Relaxed structures from a DFT study of the aqueous cleavage of the Si-Si bond of SiH(OSiH3)(SiH3)-SiH3 (a cluster model of silicon's native oxide) by F⁻; 3 further explicit waters

They can include metastable forms and fragments. Learned potentials proposed many of the starting structures.

The reactants' complex (1 F, 16 H, 4 O and 4 Si atoms, charge -1, singlet), relaxed in B3LYP-D4 in a continuum of water:
25
pbc="F F F"
Si -0.489 -3.619 -1.706
O 0.448 -2.585 -0.845
Si 0.39 -1.028 -0.179
Si 0.176 0.451 -1.987
Si -1.463 -0.985 1.257
F 0.351 1.265 0.848
O 0.973 1.303 3.41
O 2.676 2.427 0.408
O -1.443 3.141 0.518
H 0.248 -4.064 -2.915
H -1.75 -2.953 -2.125
H -0.823 -4.806 -0.881
H 1.694 -0.937 0.517
H -1.071 1.256 -1.889
H 0.104 -0.306 -3.272
H 1.325 1.39 -2.099
H -2.438 0.064 0.86
H -2.187 -2.29 1.2
H -1.086 -0.762 2.678
H 1.698 1.941 3.463
H 0.73 1.28 2.45
H 2.784 2.471 -0.553
H 1.798 1.986 0.538
H -0.775 2.416 0.632
H -1.869 2.944 -0.328

The products' complex (1 F, 16 H, 4 O and 4 Si atoms, charge -1, singlet), relaxed in B3LYP-D4 in a continuum of water:
25
pbc="F F F"
Si -1.328 1.331 -0.67
O -0.117 0.409 -0.076
Si 0.308 -1.304 -0.342
Si -1.599 -2.189 0.733
Si 0.094 0.734 3.199
F 0.762 -3.019 -0.639
O 2.236 1.883 -0.422
O 1.906 0.905 -3.066
O 0.286 -1.056 -2.034
H -0.945 1.988 -1.948
H -2.55 0.521 -0.926
H -1.666 2.398 0.306
H 1.598 -1.121 0.369
H -2.504 -1.198 1.382
H -2.445 -2.965 -0.225
H -1.208 -3.157 1.801
H 0.261 -0.704 2.887
H 0.218 0.913 4.67
H -1.249 1.196 2.78
H 1.149 1.533 2.534
H 1.444 1.385 -0.121
H 2.261 1.659 -1.377
H 1.346 1.522 -3.56
H 0.458 -1.874 -2.525
H 1.284 0.211 -2.732

An intermediate (1 F, 16 H, 4 O and 4 Si atoms, charge -1, singlet), relaxed in B3LYP-D4 in a continuum of water:
25
pbc="F F F"
Si 3.536 1.983 -0.867
O 2.717 0.575 -1.034
Si 1.319 -0.173 -0.398
Si 1.62 -0.206 1.922
Si -0.467 1.163 -1.118
F -0.582 -1.252 0.487
O -2.572 -0.36 1.884
O -4.237 -1.498 -0.094
O -1.913 -2.59 -1.285
H 4.848 1.74 -0.215
H 3.772 2.585 -2.203
H 2.763 2.944 -0.036
H 1.401 -1.496 -1.058
H 2.901 0.458 2.315
H 0.533 0.527 2.625
H 1.673 -1.59 2.467
H -1.422 0.412 -1.977
H -1.228 1.721 0.032
H 0.015 2.328 -1.92
H -2.547 0.607 1.828
H -1.767 -0.664 1.377
H -3.762 -1.044 0.637
H -3.508 -1.919 -0.6
H -1.354 -2.082 -0.63
H -1.738 -2.168 -2.139

An intermediate (1 F, 16 H, 4 O and 4 Si atoms, charge -1, singlet), relaxed in B3LYP-D4 in a continuum of water:
25
pbc="F F F"
Si -0.65 -1.743 -1.222
O -1.526 -1.737 0.174
Si -1.63 -1.244 1.731
Si 0.381 -1.36 2.924
Si 2.693 0.774 -0.963
F -2.596 -2.404 2.396
O 0.114 2.545 -2.258
O -2.063 2.203 -0.649
O -0.205 0.852 0.924
H -1.081 -2.928 -2.002
H 0.796 -1.845 -0.923
H -0.924 -0.517 -2.005
H -2.471 -0.04 1.871
H 0.507 -0.189 3.83
H 0.426 -2.592 3.76
H 1.538 -1.389 1.997
H 3.026 -0.095 -2.172
H 3.189 -0.19 0.108
H 3.935 1.661 -1.013
H 0.806 2.008 -1.776
H 0.049 2.126 -3.13
H -2.652 1.538 -1.035
H -1.352 2.339 -1.326
H -0.894 1.35 0.426
H 0.585 0.878 0.331

An intermediate (1 F, 16 H, 4 O and 4 Si atoms, charge -1, singlet), relaxed in B3LYP-D4 in a continuum of water:
25
pbc="F F F"
Si -1.211 -1.972 -0.863
O -1.333 -0.625 0.061
Si -1.145 -0.069 1.609
Si 0.764 -0.668 2.836
Si 2.396 -0.211 -0.828
F -2.108 -1.253 2.373
O 0.129 1.456 -2.758
O -1.448 2.86 -1.038
O 0.008 1.503 0.788
H -0.479 -1.646 -2.109
H -2.572 -2.448 -1.221
H -0.499 -3.051 -0.136
H -2.023 1.064 1.962
H 2.016 0.031 2.452
H 0.505 -0.37 4.274
H 0.993 -2.136 2.733
H 2.055 -1.522 -0.129
H 3.748 0.03 -0.169
H 2.911 -0.811 -2.132
H 0.765 1.06 -2.104
H -0.309 0.688 -3.158
H -2.358 2.525 -1.057
H -0.977 2.369 -1.759
H -0.558 2.058 0.182
H 0.73 1.141 0.192
